Relaxed structures from a DFT study of tricarbonyl(1,3-cyclohexadiene)ruthenium adsorbed on Si0.5Ge0.5(100)-(2×1), with one H on each dimer atom

They can include metastable forms and reference structures, such as a clean host or a free molecule. Learned potentials proposed many of the starting structures, and made any amorphous part.

A slab (C9Ge28H32O3RuSi28), relaxed in r2SCAN+rVV10 with the first 32 atoms held:
101
Lattice="11.0667 0 0 0 11.0667 0 0 0 32" pbc="T T F"
H 3.598 0.842 5.015
H 9.121 0.841 5.006
H 4.704 1.916 5.021
H 10.257 1.954 5.036
H 0.807 3.582 5.037
H 6.372 3.599 5.017
H 1.93 4.685 5.029
H 7.483 4.721 5.046
H 9.133 6.326 5.044
H 3.584 6.371 5
H 4.724 7.489 5.036
H 10.237 7.505 5.044
H 0.831 9.102 5.049
H 6.342 9.119 5.042
H 1.928 10.234 5.017
H 7.467 10.225 5.018
Ge 2.767 0 5.959
Ge 8.3 0 5.959
Si 0 2.767 5.959
Ge 5.533 2.767 5.959
Ge 2.767 5.533 5.959
Si 8.3 5.533 5.959
Si 0 8.3 5.959
Si 5.533 8.3 5.959
Si 1.383 1.383 7.343
Ge 6.917 1.383 7.343
Si 4.15 4.15 7.343
Ge 9.683 4.15 7.343
Si 1.383 6.917 7.343
Si 6.917 6.917 7.343
Ge 4.15 9.683 7.343
Ge 9.683 9.683 7.343
Si 2.725 2.807 8.675
Si 0.05 5.513 8.702
Ge 5.534 5.533 8.722
Ge 2.753 8.278 8.741
Si 8.258 8.303 8.69
Si 5.551 11.046 8.713
Ge 11.063 0.046 8.761
Ge 8.332 2.739 8.787
Ge 4.122 1.385 9.982
Ge 9.665 6.898 9.986
Si 1.366 4.129 10.134
Si 6.934 4.161 10.06
Si 1.395 9.701 10.055
Si 9.711 1.396 10.231
Ge 4.163 6.92 10.221
Ge 6.907 9.669 10.171
Si 2.773 11.056 11.348
Ge 5.537 2.774 11.367
Si 8.282 5.539 11.357
Ge 11.05 8.325 11.362
Si 0.033 2.765 11.576
Ge 2.729 5.493 11.614
Si 5.538 8.307 11.641
Ge 8.336 11.06 11.644
Si 1.462 1.291 12.805
Si 6.99 6.836 12.839
Si 4.082 9.778 12.837
Ge 6.824 1.438 12.943
Ge 4.223 4.077 12.945
Ge 9.633 4.234 12.856
Ge 1.284 6.986 12.925
Si 9.777 9.605 12.914
Si 0.515 10.595 14.046
Si 4.984 0.462 14.115
Ge 3.249 2.18 14.141
Si 6.062 5.08 14.11
Si 10.527 6.046 14.136
Ge 8.801 7.771 14.115
Ge 2.263 8.878 14.118
Ge 7.772 3.328 14.164
H 0.181 11.034 15.43
H 5.312 0.049 15.511
H 5.719 5.496 15.503
H 10.866 5.659 15.538
H 8.363 8.114 15.547
H 2.817 2.519 15.576
H 8.176 3.002 15.613
H 2.653 8.548 15.57
O 8.215 10.955 15.647
C 8.726 0.249 16.609
H 10.59 8.842 16.757
O 0.184 3.034 17.071
C 10.616 2.199 17.532
H 1.068 10.621 17.551
H 8.587 8.482 17.838
C 10.708 8.962 17.839
H 0.377 8.21 18.148
C 0.188 10.343 18.124
Ru 9.585 0.745 18.23
C 9.368 8.742 18.555
C 8.218 1.899 18.916
O 7.382 2.567 19.326
H 9.439 7.897 19.25
C 8.949 9.978 19.324
C 0.1 10.887 19.448
H 7.941 9.956 19.727
H 0.876 0.435 19.889
C 9.923 10.694 20.093
H 9.704 0.09 21.047

A slab (C9Ge28H32O3RuSi28), relaxed in r2SCAN+rVV10 with the first 32 atoms held:
101
Lattice="11.0667 0 0 0 11.0667 0 0 0 32" pbc="T T F"
H 3.598 0.842 5.015
H 9.121 0.841 5.006
H 4.704 1.916 5.021
H 10.257 1.954 5.036
H 0.807 3.582 5.037
H 6.372 3.599 5.017
H 1.93 4.685 5.029
H 7.483 4.721 5.046
H 9.133 6.326 5.044
H 3.584 6.371 5
H 4.724 7.489 5.036
H 10.237 7.505 5.044
H 0.831 9.102 5.049
H 6.342 9.119 5.042
H 1.928 10.234 5.017
H 7.467 10.225 5.018
Ge 2.767 0 5.959
Ge 8.3 0 5.959
Si 0 2.767 5.959
Ge 5.533 2.767 5.959
Ge 2.767 5.533 5.959
Si 8.3 5.533 5.959
Si 0 8.3 5.959
Si 5.533 8.3 5.959
Si 1.383 1.383 7.343
Ge 6.917 1.383 7.343
Si 4.15 4.15 7.343
Ge 9.683 4.15 7.343
Si 1.383 6.917 7.343
Si 6.917 6.917 7.343
Ge 4.15 9.683 7.343
Ge 9.683 9.683 7.343
Si 2.725 2.808 8.675
Si 0.052 5.513 8.701
Ge 5.532 5.533 8.722
Ge 2.753 8.277 8.741
Si 8.259 8.303 8.689
Si 5.55 11.047 8.714
Ge 11.063 0.044 8.761
Ge 8.331 2.74 8.787
Ge 4.119 1.385 9.984
Ge 9.669 6.901 9.984
Si 1.369 4.13 10.136
Si 6.931 4.162 10.061
Si 1.394 9.698 10.056
Si 9.712 1.398 10.229
Ge 4.16 6.918 10.223
Ge 6.905 9.667 10.168
Si 8.283 5.545 11.349
Si 2.768 11.056 11.349
Ge 5.535 2.772 11.371
Ge 11.055 8.32 11.369
Si 0.036 2.767 11.574
Ge 2.729 5.492 11.624
Si 5.536 8.307 11.637
Ge 8.337 11.059 11.638
Si 1.457 1.289 12.809
Ge 9.632 4.238 12.843
Si 6.992 6.84 12.832
Si 4.082 9.78 12.832
Ge 6.827 1.435 12.943
Ge 1.286 6.984 12.945
Si 9.777 9.607 12.911
Ge 4.226 4.074 12.956
Si 4.99 0.453 14.118
Ge 3.251 2.17 14.142
Si 6.08 5.075 14.099
Si 10.511 6.048 14.137
Ge 8.791 7.784 14.121
Ge 2.262 8.892 14.12
Si 0.504 10.601 14.063
Ge 7.786 3.323 14.159
H 5.331 0.022 15.505
H 5.763 5.498 15.491
H 10.826 5.637 15.537
H 8.36 8.154 15.548
H 0.166 11.015 15.458
H 2.79 2.497 15.57
H 8.205 2.999 15.601
H 2.665 8.59 15.574
H 3.074 5.1 15.885
H 1.965 6.36 16.383
H 4.439 7.045 16.623
C 2.724 5.662 16.757
O 5.366 2.795 16.883
C 3.878 6.449 17.336
H 2.14 3.685 17.453
C 5.268 3.685 17.6
C 2.118 4.719 17.805
H 1.061 4.962 17.973
O 7.694 6.55 18.139
C 6.703 6.036 18.402
C 3.777 6.986 18.662
Ru 5.029 5.179 18.753
H 4.187 7.948 18.945
C 2.861 4.814 19.121
C 3.234 6.103 19.624
H 2.593 4.069 19.863
C 5.644 4.376 20.38
H 3.213 6.359 20.676
O 5.985 3.879 21.354

A slab (C9Ge28H32O3RuSi28), relaxed in r2SCAN+rVV10 with the first 32 atoms held:
101
Lattice="11.0667 0 0 0 11.0667 0 0 0 32" pbc="T T F"
H 3.598 0.842 5.015
H 9.121 0.841 5.006
H 4.704 1.916 5.021
H 10.257 1.954 5.036
H 0.807 3.582 5.037
H 6.372 3.599 5.017
H 1.93 4.685 5.029
H 7.483 4.721 5.046
H 9.133 6.326 5.044
H 3.584 6.371 5
H 4.724 7.489 5.036
H 10.237 7.505 5.044
H 0.831 9.102 5.049
H 6.342 9.119 5.042
H 1.928 10.234 5.017
H 7.467 10.225 5.018
Ge 2.767 0 5.959
Ge 8.3 0 5.959
Si 0 2.767 5.959
Ge 5.533 2.767 5.959
Ge 2.767 5.533 5.959
Si 8.3 5.533 5.959
Si 0 8.3 5.959
Si 5.533 8.3 5.959
Si 1.383 1.383 7.343
Ge 6.917 1.383 7.343
Si 4.15 4.15 7.343
Ge 9.683 4.15 7.343
Si 1.383 6.917 7.343
Si 6.917 6.917 7.343
Ge 4.15 9.683 7.343
Ge 9.683 9.683 7.343
Si 2.725 2.807 8.675
Si 0.051 5.512 8.704
Ge 5.532 5.533 8.72
Ge 2.754 8.278 8.743
Si 8.258 8.303 8.688
Si 5.549 11.046 8.715
Ge 11.064 0.045 8.759
Ge 8.333 2.74 8.787
Ge 4.118 1.384 9.986
Ge 9.665 6.9 9.985
Si 1.371 4.128 10.137
Si 6.931 4.162 10.057
Si 1.395 9.703 10.055
Si 9.716 1.397 10.229
Ge 4.162 6.917 10.222
Ge 6.906 9.665 10.17
Ge 5.536 2.774 11.366
Si 8.277 5.542 11.352
Ge 11.054 8.325 11.36
Si 2.767 11.059 11.357
Si 0.04 2.762 11.577
Ge 2.733 5.49 11.622
Si 5.537 8.303 11.641
Ge 8.341 11.057 11.636
Si 1.458 1.288 12.827
Ge 9.63 4.232 12.838
Si 6.989 6.835 12.844
Si 4.082 9.775 12.834
Ge 6.832 1.436 12.931
Ge 1.289 6.989 12.925
Si 9.783 9.608 12.911
Ge 4.231 4.074 12.954
Si 4.998 0.452 14.108
Ge 3.264 2.172 14.146
Si 6.075 5.07 14.116
Si 10.519 6.047 14.11
Ge 8.8 7.78 14.115
Ge 2.263 8.882 14.118
Si 0.508 10.593 14.075
Ge 7.785 3.32 14.157
H 5.347 0.036 15.499
H 5.753 5.48 15.514
H 10.85 5.63 15.501
H 0.165 10.993 15.471
H 2.844 2.501 15.59
H 8.196 2.982 15.599
O 2.856 5.66 15.616
H 8.385 8.141 15.552
H 2.67 8.563 15.566
C 2.379 5.242 16.572
H 0.584 7.729 16.904
O 10.869 2.487 17.009
C 0.48 3.281 17.481
H 10.104 5.954 17.693
H 2.652 7.98 17.893
C 0.519 7.562 17.983
Ru 1.581 4.672 18.199
C 11.016 6.183 18.235
H 10.889 8.317 18.365
C 1.899 7.715 18.639
C 2.945 3.448 18.76
O 3.778 2.734 19.092
C 2.318 6.439 19.339
H 1.889 8.535 19.367
C 0.083 5.581 19.529
H 3.343 6.417 19.694
H 10.38 4.967 19.981
C 1.361 5.716 20.122
H 1.611 5.207 21.044

A slab (C9Ge28H32O3RuSi28), relaxed in r2SCAN+rVV10 with the first 32 atoms held:
101
Lattice="11.0667 0 0 0 11.0667 0 0 0 32" pbc="T T F"
H 3.598 0.842 5.015
H 9.121 0.841 5.006
H 4.704 1.916 5.021
H 10.257 1.954 5.036
H 0.807 3.582 5.037
H 6.372 3.599 5.017
H 1.93 4.685 5.029
H 7.483 4.721 5.046
H 9.133 6.326 5.044
H 3.584 6.371 5
H 4.724 7.489 5.036
H 10.237 7.505 5.044
H 0.831 9.102 5.049
H 6.342 9.119 5.042
H 1.928 10.234 5.017
H 7.467 10.225 5.018
Ge 2.767 0 5.959
Ge 8.3 0 5.959
Si 0 2.767 5.959
Ge 5.533 2.767 5.959
Ge 2.767 5.533 5.959
Si 8.3 5.533 5.959
Si 0 8.3 5.959
Si 5.533 8.3 5.959
Si 1.383 1.383 7.343
Ge 6.917 1.383 7.343
Si 4.15 4.15 7.343
Ge 9.683 4.15 7.343
Si 1.383 6.917 7.343
Si 6.917 6.917 7.343
Ge 4.15 9.683 7.343
Ge 9.683 9.683 7.343
Si 2.726 2.807 8.675
Si 0.05 5.513 8.702
Ge 5.533 5.532 8.722
Ge 2.752 8.278 8.742
Si 8.259 8.304 8.689
Si 5.552 11.046 8.713
Ge 11.063 0.044 8.761
Ge 8.333 2.738 8.786
Ge 4.122 1.384 9.983
Ge 9.667 6.901 9.986
Si 1.367 4.128 10.134
Si 6.932 4.159 10.058
Si 1.394 9.7 10.058
Si 9.713 1.395 10.231
Ge 4.161 6.919 10.221
Ge 6.909 9.669 10.17
Si 8.279 5.542 11.349
Si 2.772 11.057 11.349
Ge 5.539 2.77 11.37
Ge 11.053 8.321 11.369
Si 0.035 2.764 11.575
Ge 2.727 5.492 11.616
Si 5.538 8.308 11.635
Ge 8.341 11.057 11.646
Si 1.461 1.288 12.81
Ge 9.633 4.24 12.842
Si 6.989 6.838 12.831
Si 4.082 9.776 12.831
Ge 4.223 4.074 12.944
Ge 1.286 6.983 12.936
Si 9.782 9.604 12.923
Ge 6.829 1.435 12.951
Si 4.983 0.455 14.115
Ge 3.251 2.18 14.145
Si 6.06 5.084 14.104
Si 10.522 6.042 14.139
Ge 8.794 7.769 14.117
Ge 2.274 8.875 14.123
Si 0.524 10.59 14.06
Ge 7.775 3.339 14.155
H 5.314 0.028 15.507
H 5.722 5.499 15.498
H 10.85 5.621 15.531
H 8.336 8.12 15.54
H 0.207 11.016 15.453
H 2.817 2.524 15.578
H 8.189 3.038 15.606
H 2.683 8.55 15.569
H 8.614 10.647 15.896
H 7.509 0.827 16.435
H 9.988 1.509 16.653
C 8.275 0.124 16.784
O 10.937 8.32 16.864
C 9.434 0.903 17.363
H 7.719 9.197 17.453
C 10.838 9.206 17.587
C 7.685 10.224 17.821
H 6.627 10.451 17.998
O 2.191 1.004 18.149
C 1.202 0.486 18.409
C 9.341 1.423 18.697
Ru 10.599 10.686 18.757
H 9.75 2.382 18.99
C 8.435 10.309 19.134
C 8.806 0.526 19.65
H 8.174 9.553 19.868
C 0.163 9.865 20.369
H 8.791 0.767 20.706
O 0.515 9.357 21.334
